Relaxed crystal structures

MoCrC (P21/c), relaxed in PBEsol:
{"group": "P2_1/c", "cell": {"a": 4.542, "b": 5.005, "c": 7.123, "beta": 126.03}, "sites": [["Mo", "4e", 0.1201, 0.0814, 0.3774], ["Cr", "4e", 0.3717, 0.5795, 0.6193], ["C", "4e", 0.3865, 0.7441, 0.374]]}
